Relaxed structures from a DFT study of one Rh atom on free-standing monolayer 1H-WS2 with two neighbouring S vacancies in the upper face

They can include metastable forms and reference structures, such as a clean host or a free molecule. Learned potentials proposed many of the starting structures, and made any amorphous part.

A slab (RhS52W27, net moment 3 μB), relaxed in r2SCAN+rVV10:
80
Lattice="14.2655 8.2362 0 -14.2655 8.2362 0 0 0 17" pbc="T T F"
S -0.808 1.431 6.721
S 0.77 15.097 6.815
S 2.377 1.421 6.896
S -2.401 4.146 6.912
S 0.812 4.144 6.917
S -10.284 6.87 6.927
S 11.881 6.877 6.882
S 10.299 9.632 6.935
S -5.555 4.132 6.994
S 3.975 4.124 7.024
S 7.133 4.136 7.042
S -7.136 6.887 7.009
S -3.974 6.892 7.001
S -0.793 6.904 6.974
S 2.393 6.874 7.01
S 5.559 6.87 7.042
S 8.729 6.883 7.018
S -8.731 9.639 7.021
S -5.559 9.635 7.032
S -2.385 9.635 7.006
S 0.798 9.622 6.998
S 3.971 9.613 7.019
S 7.141 9.613 7.018
S -3.964 12.374 7.01
S -0.783 12.357 6.952
S 2.375 12.356 6.955
S 5.561 12.353 6.993
W 13.51 7.902 8.301
W -2.295 2.279 8.401
W 0.689 2.257 8.389
W -11.966 7.782 8.39
W -3.955 5.037 8.537
W -0.796 5.027 8.485
W 10.378 7.817 8.517
W -2.327 13.314 8.519
W 0.786 13.336 8.475
W 3.947 13.289 8.517
W 3.908 2.281 8.562
W -7.135 5.048 8.562
W 2.365 5.024 8.554
W 5.544 5.04 8.604
W 8.738 5.06 8.587
W -8.748 7.795 8.553
W -5.553 7.794 8.58
W -2.377 7.795 8.558
W 0.793 7.788 8.557
W 3.964 7.789 8.59
W 7.156 7.796 8.593
W -7.147 10.54 8.599
W 5.556 10.538 8.576
W 8.748 10.539 8.553
W -3.956 10.551 8.581
W -0.784 10.551 8.554
W 2.373 10.55 8.558
S 2.123 1.27 10.03
S -2.322 4.047 10.036
S 0.722 4.022 10.034
S -10.427 6.888 10.042
S -2.137 15.217 10.029
S -5.529 4.13 10.115
S 3.919 4.099 10.14
S -0.793 6.836 10.093
S -7.162 6.878 10.127
S -3.95 6.858 10.121
S 2.358 6.852 10.13
S 8.801 6.91 10.124
S -8.774 9.607 10.136
S -5.545 9.625 10.149
S -2.361 9.63 10.127
S 0.792 9.627 10.12
S 3.955 9.639 10.138
S 7.168 9.636 10.139
S 10.448 9.638 10.051
S -3.906 12.409 10.121
S -0.743 12.442 10.08
S 2.339 12.441 10.078
S 5.526 12.387 10.113
S 7.145 4.138 10.16
S 5.557 6.881 10.158
Rh 0.61 15.416 10.279

A slab (RhS52W27, net moment 3 μB), relaxed in r2SCAN+rVV10:
80
Lattice="14.2655 8.2362 0 -14.2655 8.2362 0 0 0 17" pbc="T T F"
S -0.815 1.645 6.732
S 11.75 6.788 6.947
S 2.507 12.271 6.929
S 0.819 4.181 7.003
S -2.44 4.273 6.953
S 8.652 6.848 7.047
S 10.254 9.661 6.957
S -0.85 12.299 7.021
S 2.348 1.371 7.058
S 3.957 4.102 7.113
S 7.115 4.108 7.133
S -5.564 4.169 7.061
S 5.535 6.833 7.098
S -10.309 6.875 7.066
S -7.145 6.902 7.114
S -3.992 6.938 7.106
S -0.811 6.933 7.065
S 2.376 6.862 7.088
S -8.744 9.618 7.137
S -5.568 9.636 7.146
S -2.38 9.636 7.132
S 0.776 9.601 7.081
S 4.003 9.557 7.057
S 7.13 9.608 7.057
S -3.983 12.343 7.106
S 5.582 12.359 7.068
S 0.632 15.143 7.313
Rh 13.004 8.263 8.217
W -2.313 2.435 8.414
W 0.669 2.339 8.478
W 10.271 7.797 8.526
W 0.876 13.061 8.468
W 2.355 5.031 8.644
W -7.129 5.052 8.648
W -3.974 5.077 8.624
W -0.811 5.065 8.569
W -11.895 7.786 8.631
W 0.789 7.782 8.646
W 7.124 7.785 8.638
W 2.421 10.479 8.597
W 5.561 10.516 8.626
W 8.727 10.557 8.589
W -2.375 13.249 8.648
W 3.965 13.258 8.598
W 3.902 2.282 8.671
W 5.527 5.027 8.684
W 8.716 5.054 8.667
W -8.748 7.776 8.676
W -5.567 7.803 8.696
W -2.385 7.804 8.675
W 3.964 7.763 8.654
W -7.161 10.53 8.708
W -3.967 10.548 8.7
W -0.773 10.556 8.669
W 0.026 15.015 9.678
S 10.431 9.662 10.048
S -2.338 4.092 10.123
S 0.695 4.056 10.138
S 11.915 6.963 10.123
S 2.406 12.315 10.135
S 2.162 1.352 10.17
S -5.534 4.119 10.19
S 3.912 4.106 10.236
S 7.127 4.142 10.249
S -10.386 6.833 10.209
S -0.793 6.847 10.197
S -7.161 6.862 10.242
S -3.965 6.869 10.234
S 2.359 6.851 10.216
S 5.549 6.871 10.226
S 8.747 6.923 10.179
S -2.354 9.639 10.247
S 0.829 9.614 10.199
S 3.984 9.6 10.198
S 7.169 9.631 10.183
S -3.957 12.394 10.24
S 5.542 12.353 10.182
S -8.782 9.601 10.25
S -5.56 9.628 10.268
S -0.721 12.515 10.268

A slab (RhS52W27, net moment 3 μB), relaxed in r2SCAN+rVV10:
80
Lattice="14.2655 8.2362 0 -14.2655 8.2362 0 0 0 17" pbc="T T F"
S -0.726 1.939 6.575
S -2.447 4.309 7.013
S -2.616 14.866 7.003
S 2.381 1.39 7.101
S 0.873 4.261 7.08
S 10.27 9.601 7.05
S 2.429 12.296 7.116
S 0.77 15.083 7.141
S -5.572 4.138 7.172
S 3.985 4.12 7.234
S 8.663 6.831 7.204
S -10.27 6.861 7.152
S -7.141 6.881 7.231
S -4.002 6.93 7.209
S 2.41 6.892 7.218
S -0.795 6.964 7.155
S -8.729 9.618 7.249
S -2.405 9.623 7.236
S 0.804 9.609 7.21
S 3.996 9.585 7.22
S 7.134 9.595 7.203
S -0.837 12.28 7.162
S 5.56 12.346 7.205
S 7.12 4.109 7.274
S 5.551 6.848 7.256
S -5.58 9.622 7.271
S -4 12.306 7.253
Rh 13.046 8.244 7.615
W -2.249 2.428 8.397
W 0.667 2.37 8.488
W -0.8 5.084 8.631
W 0.782 13.192 8.634
W -3.97 5.06 8.712
W 10.341 7.734 8.656
W -11.91 7.784 8.651
W 8.763 10.528 8.7
W 3.939 13.275 8.725
W 3.899 2.278 8.765
W -7.131 5.035 8.769
W 2.38 5.047 8.758
W 5.537 5.028 8.828
W 8.715 5.038 8.818
W -8.745 7.776 8.783
W -5.57 7.785 8.813
W -2.386 7.792 8.773
W 0.799 7.787 8.765
W 3.974 7.781 8.808
W 7.147 7.783 8.794
W -7.163 10.522 8.839
W -3.978 10.512 8.831
W -0.787 10.511 8.782
W 2.401 10.512 8.755
W 5.568 10.521 8.778
W -2.374 13.222 8.787
W -0.255 15.4 9.365
S 10.549 9.641 10.099
S 2.1 1.339 10.197
S -2.308 4.047 10.155
S 0.689 4.045 10.194
S -5.508 4.094 10.294
S -3.956 6.838 10.335
S -0.793 6.83 10.292
S -10.422 6.869 10.287
S 2.361 6.852 10.348
S 8.787 6.915 10.323
S 0.817 9.605 10.335
S 7.208 9.637 10.322
S -0.744 12.376 10.337
S 2.341 12.395 10.273
S 5.528 12.37 10.315
S 3.907 4.087 10.355
S 7.125 4.126 10.396
S -7.165 6.846 10.357
S 5.561 6.875 10.376
S -8.8 9.593 10.363
S -5.571 9.598 10.398
S -2.362 9.597 10.368
S 3.98 9.626 10.352
S -3.956 12.353 10.379
S -2.351 15.083 10.425

A slab (RhS52W27, net moment 3 μB), relaxed in r2SCAN+rVV10:
80
Lattice="14.2655 8.2362 0 -14.2655 8.2362 0 0 0 17" pbc="T T F"
Rh -13.403 8.707 6.206
S -0.927 1.408 7.325
S 0.75 14.969 7.344
S 2.447 1.42 7.486
S 0.806 4.123 7.523
S -10.297 6.877 7.524
S 11.898 6.869 7.48
S -5.564 4.125 7.633
S -2.423 4.132 7.557
S -7.14 6.88 7.642
S -3.981 6.879 7.646
S -0.8 6.879 7.613
S 2.389 6.851 7.641
S 8.727 6.867 7.641
S -2.384 9.612 7.649
S 0.789 9.592 7.633
S 3.968 9.586 7.645
S 7.132 9.603 7.648
S 10.277 9.634 7.572
S -0.785 12.317 7.573
S 2.368 12.306 7.556
S 5.556 12.342 7.613
S -3.955 12.361 7.642
S 3.99 4.12 7.652
S 7.143 4.124 7.678
S 5.561 6.856 7.672
S -8.705 9.632 7.653
S -5.548 9.624 7.673
W 13.543 7.822 8.884
W 0.693 2.217 8.964
W -12.003 7.731 8.967
W -2.336 2.272 9.056
W -0.798 4.997 9.116
W 10.379 7.807 9.133
W -2.315 13.322 9.133
W 0.8 13.304 9.057
W 3.927 13.284 9.117
W 3.948 2.281 9.195
W -7.15 5.04 9.192
W -3.968 5.028 9.183
W 2.361 4.995 9.176
W 5.55 5.031 9.237
W 8.748 5.051 9.218
W -8.762 7.785 9.177
W -5.559 7.785 9.221
W -2.379 7.774 9.202
W 0.79 7.761 9.192
W 3.962 7.767 9.221
W 7.156 7.784 9.221
W -7.134 10.528 9.237
W -3.947 10.542 9.222
W -0.783 10.53 9.192
W 2.372 10.522 9.184
W 5.544 10.526 9.202
W 8.729 10.53 9.191
S 2.146 1.242 10.581
S 0.721 3.95 10.638
S -10.488 6.887 10.639
S 12.146 7.013 10.614
S -2.331 4.042 10.679
S -0.791 6.803 10.73
S 8.809 6.903 10.75
S 10.419 9.615 10.691
S -3.883 12.415 10.75
S 2.336 12.429 10.681
S 5.495 12.387 10.73
S -0.731 12.45 10.693
S -5.55 4.122 10.754
S 3.923 4.089 10.773
S 7.155 4.132 10.794
S -3.96 6.848 10.767
S 2.356 6.818 10.759
S -7.184 6.868 10.759
S 5.56 6.869 10.791
S -8.764 9.59 10.773
S -5.537 9.617 10.791
S -2.357 9.616 10.77
S 0.794 9.605 10.754
S 3.951 9.62 10.767
S 7.15 9.624 10.77

A slab (RhS52W27, net moment 3 μB), relaxed in r2SCAN+rVV10:
80
Lattice="14.2655 8.2362 0 -14.2655 8.2362 0 0 0 17" pbc="T T F"
Rh 0.815 0.471 6.285
S -1.008 1.417 7.195
S -11.726 9.664 7.34
S 0.746 14.957 7.29
S 0.795 4.126 7.405
S -10.275 6.859 7.416
S 11.872 6.866 7.38
S -5.576 4.122 7.55
S -2.449 4.132 7.463
S -0.813 6.877 7.516
S 2.383 6.851 7.543
S 0.781 9.587 7.538
S 10.252 9.637 7.491
S -0.806 12.304 7.472
S 2.368 12.292 7.456
S 5.556 12.332 7.525
S 3.996 4.12 7.558
S 7.139 4.123 7.598
S -7.137 6.877 7.555
S -3.991 6.878 7.561
S 5.557 6.853 7.588
S 8.714 6.864 7.559
S -8.695 9.635 7.568
S -5.554 9.624 7.591
S -2.397 9.607 7.56
S 3.964 9.58 7.556
S 7.123 9.599 7.567
S -3.968 12.358 7.558
W 0.692 2.193 8.805
W -11.981 7.742 8.831
W 13.509 7.847 8.765
W -2.357 2.278 8.971
W -0.813 4.99 9.011
W 10.365 7.806 9.048
W -2.323 13.322 9.041
W 0.79 13.275 8.952
W 3.924 13.279 9.018
W 3.945 2.284 9.105
W -7.156 5.039 9.108
W -3.98 5.027 9.099
W 2.356 4.99 9.07
W 8.74 5.051 9.138
W -8.76 7.781 9.084
W -5.565 7.784 9.14
W -2.386 7.77 9.113
W 0.782 7.755 9.094
W 3.953 7.761 9.131
W 7.147 7.782 9.141
W -3.953 10.539 9.138
W -0.793 10.525 9.098
W 2.365 10.516 9.09
W 5.534 10.521 9.117
W 8.715 10.531 9.112
W 5.545 5.028 9.153
W -7.136 10.529 9.158
S 2.125 1.238 10.451
S 0.713 3.919 10.503
S -10.496 6.889 10.532
S 12.147 7.022 10.516
S -2.337 4.046 10.589
S -0.795 6.79 10.632
S 10.408 9.613 10.609
S -0.738 12.445 10.597
S 2.33 12.426 10.584
S 5.483 12.386 10.641
S -5.56 4.123 10.675
S 3.906 4.091 10.681
S 7.148 4.131 10.715
S -3.964 6.847 10.683
S 2.343 6.807 10.66
S -7.191 6.867 10.675
S 5.548 6.867 10.707
S 8.802 6.902 10.67
S -8.772 9.585 10.685
S -5.541 9.616 10.711
S -2.36 9.61 10.683
S 0.786 9.598 10.659
S 3.939 9.613 10.679
S 7.137 9.622 10.69
S -3.885 12.416 10.664

A slab (RhS52W27, net moment 3 μB), relaxed in r2SCAN+rVV10:
80
Lattice="14.2655 8.2362 0 -14.2655 8.2362 0 0 0 17" pbc="T T F"
S 0.817 15.059 6.72
S -0.826 1.357 6.815
S 0.788 4.131 6.929
S -10.29 6.869 6.916
S -11.866 9.586 6.896
S -0.794 12.341 6.935
S 2.37 12.321 6.911
S -2.39 15.088 6.882
S -5.553 4.118 6.998
S -2.396 4.116 6.956
S 3.962 4.093 7.021
S 2.376 6.849 7.01
S 5.545 6.842 7.032
S -7.134 6.874 7.01
S -3.974 6.87 7.019
S -0.807 6.876 6.994
S 8.714 6.854 7.01
S -8.725 9.619 7.024
S -5.555 9.617 7.043
S -2.389 9.616 7.019
S 0.781 9.597 6.995
S 3.961 9.585 7.001
S 7.132 9.591 7.005
S 10.289 9.617 6.951
S -7.136 12.347 7.043
S 5.563 12.335 6.973
S -3.959 12.356 7.02
W -0.687 15.987 8.299
W 0.737 2.217 8.392
W -11.985 7.705 8.388
W 0.807 13.347 8.4
W -2.345 2.249 8.476
W -0.803 5.01 8.519
W 10.346 7.802 8.519
W 2.366 10.53 8.537
W -2.325 13.318 8.519
W 3.936 13.271 8.484
W -7.144 5.031 8.557
W -3.962 5.018 8.558
W 2.357 5 8.554
W 5.534 5.014 8.599
W -8.751 7.774 8.553
W -5.557 7.776 8.591
W -2.381 7.78 8.577
W 0.784 7.77 8.563
W 3.953 7.767 8.581
W 7.139 7.772 8.581
W -10.354 10.482 8.562
W -7.148 10.519 8.604
W -3.955 10.538 8.594
W -0.784 10.544 8.554
W 5.542 10.518 8.557
W 8.725 10.52 8.553
W -5.533 13.276 8.588
S 0.732 3.998 10.044
S -10.44 6.852 10.033
S 12.089 7.021 10.03
S -12.122 9.441 10.03
S 2.325 12.44 10.035
S -2.342 4.043 10.079
S -5.552 4.11 10.12
S 3.913 4.071 10.137
S -3.96 6.844 10.138
S -0.794 6.829 10.114
S 2.356 6.832 10.128
S -7.172 6.854 10.13
S 5.543 6.859 10.149
S 8.773 6.887 10.121
S -8.775 9.582 10.14
S -2.356 9.627 10.14
S 0.794 9.621 10.116
S 3.944 9.624 10.121
S 7.139 9.615 10.127
S 10.382 9.61 10.08
S -3.899 12.406 10.125
S 5.504 12.37 10.093
S -0.714 12.469 10.052
S 7.137 4.12 10.16
S -5.547 9.61 10.159
Rh -0.637 1.05 10.28

A slab (RhS52W27, net moment 3 μB), relaxed in r2SCAN+rVV10:
80
Lattice="14.2655 8.2362 0 -14.2655 8.2362 0 0 0 17" pbc="T T F"
Rh 13.374 7.744 6.204
S -0.771 1.486 7.327
S 0.879 15.067 7.323
S -2.511 15.017 7.419
S 2.406 1.402 7.534
S 10.299 9.63 7.545
S -0.785 12.342 7.548
S -5.552 4.131 7.625
S -2.394 4.128 7.556
S 0.832 4.125 7.569
S -10.29 6.907 7.568
S -7.132 6.885 7.648
S -3.968 6.88 7.644
S -0.788 6.881 7.62
S 8.693 6.863 7.63
S -2.381 9.617 7.644
S 0.795 9.606 7.628
S 3.968 9.604 7.643
S 7.134 9.61 7.64
S -3.979 12.339 7.632
S 2.366 12.343 7.558
S 5.558 12.359 7.616
S 3.978 4.119 7.665
S 7.127 4.12 7.677
S 2.391 6.863 7.651
S 5.548 6.861 7.674
S -8.716 9.632 7.663
S -5.555 9.619 7.675
W 13.545 7.827 8.868
W -2.297 2.238 9.029
W 0.737 2.217 9.036
W -11.994 7.784 9.031
W 0.774 13.37 9.032
W -0.782 5.003 9.13
W 10.356 7.808 9.108
W -2.33 13.302 9.115
W 3.933 13.303 9.126
W 3.928 2.274 9.203
W -7.137 5.043 9.193
W -3.95 5.024 9.176
W 2.373 5.016 9.2
W 5.546 5.034 9.242
W 8.734 5.048 9.21
W -8.742 7.792 9.196
W -5.549 7.782 9.224
W -2.369 7.781 9.201
W 0.795 7.779 9.197
W 3.961 7.786 9.225
W 7.146 7.79 9.216
W -7.139 10.53 9.242
W -3.952 10.537 9.219
W 2.37 10.548 9.177
W 5.549 10.539 9.197
W 8.747 10.531 9.172
W -0.777 10.553 9.177
S 12.122 7.003 10.563
S 2.174 1.263 10.666
S -2.317 4.016 10.665
S 0.738 3.997 10.68
S -5.531 4.114 10.744
S -0.786 6.819 10.735
S -10.447 6.889 10.671
S 8.799 6.904 10.738
S 0.795 9.634 10.749
S 10.441 9.61 10.67
S -3.894 12.411 10.742
S 5.505 12.392 10.731
S -0.727 12.48 10.677
S 2.313 12.467 10.664
S 3.93 4.093 10.784
S 7.153 4.135 10.796
S -3.943 6.843 10.764
S -7.16 6.863 10.769
S 2.362 6.85 10.772
S 5.557 6.88 10.792
S -8.762 9.599 10.783
S -5.536 9.615 10.793
S -2.346 9.63 10.762
S 3.952 9.647 10.763
S 7.164 9.635 10.757

A slab (RhS52W27, net moment 3 μB), relaxed in r2SCAN+rVV10:
80
Lattice="14.2655 8.2362 0 -14.2655 8.2362 0 0 0 17" pbc="T T F"
Rh -11.853 7.831 6.237
S 0.683 15.034 7.315
S -0.852 1.378 7.362
S 2.334 1.508 7.43
S -10.241 6.812 7.44
S -2.429 4.126 7.54
S 0.766 4.152 7.525
S 11.868 6.877 7.48
S 10.277 9.633 7.548
S -0.806 12.334 7.548
S 2.332 12.316 7.522
S -5.58 4.125 7.603
S 3.947 4.129 7.623
S 7.111 4.133 7.642
S -7.155 6.884 7.608
S -3.998 6.88 7.619
S -0.828 6.89 7.598
S 2.359 6.866 7.621
S 5.531 6.863 7.646
S 8.701 6.873 7.617
S -8.754 9.641 7.603
S -5.577 9.627 7.637
S -2.41 9.621 7.622
S 0.761 9.599 7.608
S 3.943 9.593 7.62
S 7.116 9.604 7.622
S 5.532 12.33 7.586
S -3.982 12.367 7.614
W -12.068 7.762 8.946
W 13.524 7.82 8.901
W 0.667 2.245 8.974
W -2.323 2.26 9.032
W 0.781 13.338 9.027
W 3.892 2.272 9.15
W -0.827 5.016 9.109
W -8.788 7.805 9.133
W 10.349 7.812 9.117
W -2.342 13.32 9.113
W 3.886 13.265 9.086
W -7.173 5.042 9.158
W -3.987 5.027 9.157
W 2.334 5.014 9.159
W 5.518 5.033 9.205
W 8.718 5.053 9.188
W -5.583 7.787 9.188
W -2.406 7.786 9.18
W 0.763 7.775 9.174
W 3.935 7.777 9.198
W 7.129 7.787 9.195
W -7.173 10.532 9.193
W -3.979 10.547 9.191
W -0.808 10.544 9.165
W 2.342 10.532 9.154
W 5.524 10.526 9.176
W 8.717 10.532 9.162
S 2.118 1.241 10.577
S 0.701 3.996 10.643
S -10.521 6.896 10.576
S 12.092 6.999 10.609
S -2.354 4.035 10.661
S -5.574 4.125 10.723
S 3.893 4.084 10.737
S -0.822 6.826 10.716
S 2.333 6.837 10.742
S -7.214 6.874 10.719
S -3.987 6.851 10.739
S 8.775 6.901 10.725
S -8.805 9.596 10.727
S -2.388 9.63 10.743
S 0.767 9.622 10.731
S 3.925 9.631 10.741
S 7.133 9.627 10.743
S 10.41 9.622 10.667
S -3.918 12.413 10.723
S 2.301 12.44 10.655
S 5.472 12.39 10.699
S -0.749 12.464 10.668
S 7.121 4.128 10.758
S 5.532 6.87 10.763
S -5.576 9.622 10.753
